Relaxed crystal structures

Li5AlSe4 (P21/m), relaxed in r2SCAN:
{"group": "P2_1/m", "cell": {"a": 7.209, "b": 8.211, "c": 6.557, "beta": 89.41}, "sites": [["Li", "2a", 0, 0, 0], ["Li", "2e", 0.5402, 0.25, 0.0086], ["Li", "4f", 0.3335, 0.0133, 0.6414], ["Li", "2e", 0.1655, 0.25, 0.3496], ["Al", "2e", 0.8274, 0.25, 0.6298], ["Se", "2e", 0.826, 0.25, 0.2637], ["Se", "2e", 0.1359, 0.25, 0.7547], ["Se", "4f", 0.6698, 0.014, 0.7586]]}

LiBe2AlSe4 (Pc), relaxed in r2SCAN:
{"group": "Pn", "cell": {"a": 7.657, "b": 6.611, "c": 6.272, "beta": 89.98}, "sites": [["Be", "2a", 0.126, 0.8208, 0], ["Be", "2a", 0.8749, 0.665, 0.5009], ["Li", "2a", 0.6248, 0.8386, 1.0007], ["Al", "2a", 0.3779, 0.6617, 0.5002], ["Se", "2a", 0.1155, 0.8095, 0.3595], ["Se", "2a", 0.8912, 0.6735, 0.8602], ["Se", "2a", 0.6362, 0.849, 0.3987], ["Se", "2a", 0.3603, 0.6543, 0.883]]}

KAlSe2 (I-42d), relaxed in r2SCAN:
{"group": "I-42d", "cell": {"a": 7.218, "c": 8.809}, "sites": [["Al", "4a", 0, 0, 0], ["K", "4b", 0, 0, 0.5], ["Se", "8d", 0.1562, 0.25, 0.125]]}

LiMg2AlSe4 (Pc), relaxed in r2SCAN:
{"group": "Pn", "cell": {"a": 8.21, "b": 7.185, "c": 6.704, "beta": 90.13}, "sites": [["Mg", "2a", 0.125, 0.8295, 0], ["Mg", "2a", 0.8767, 0.6556, 0.4979], ["Li", "2a", 0.6298, 0.8314, 0.0008], ["Al", "2a", 0.3773, 0.6692, 0.501], ["Se", "2a", 0.1383, 0.8286, 0.385], ["Se", "2a", 0.8747, 0.645, 0.8837], ["Se", "2a", 0.615, 0.8287, 0.3815], ["Se", "2a", 0.3802, 0.676, 0.858]]}

LiZn2AlSe4 (I-4), relaxed in r2SCAN:
{"group": "I-4", "cell": {"a": 5.648, "c": 11.406}, "sites": [["Zn", "2a", 0, 0, 0], ["Al", "2b", 0, 0, 0.5], ["Zn", "2c", 0, 0.5, 0.25], ["Li", "2d", 0, 0.5, 0.75], ["Se", "8g", 0.2524, 0.258, 0.1225]]}
